Relaxed crystal structures

CaGeF6 (R-3), relaxed in r2SCAN:
{"group": "R-3", "cell": {"a": 5.293, "c": 14.172}, "sites": [["Ca", "3a", 0, 0, 0], ["Ge", "3b", 0, 0, 0.5], ["F", "18f", 0.0433, 0.4044, 0.2402]]}

PbMg2Cl6 (P-31m), relaxed in r2SCAN:
{"group": "P-31m", "cell": {"a": 6.492, "c": 6.226}, "sites": [["Pb", "1a", 0, 0, 0], ["Mg", "2d", "1/3", "2/3", 0.5], ["Cl", "6k", 0.3644, 0, 0.2735]]}

PbMg2Cl6 (P-31m), relaxed in r2SCAN:
{"group": "P-31m", "cell": {"a": 6.697, "c": 6.24}, "sites": [["Pb", "1a", 0, 0, 0], ["Mg", "2c", "1/3", "2/3", 0], ["Cl", "6k", 0.3738, 0, 0.2265]]}
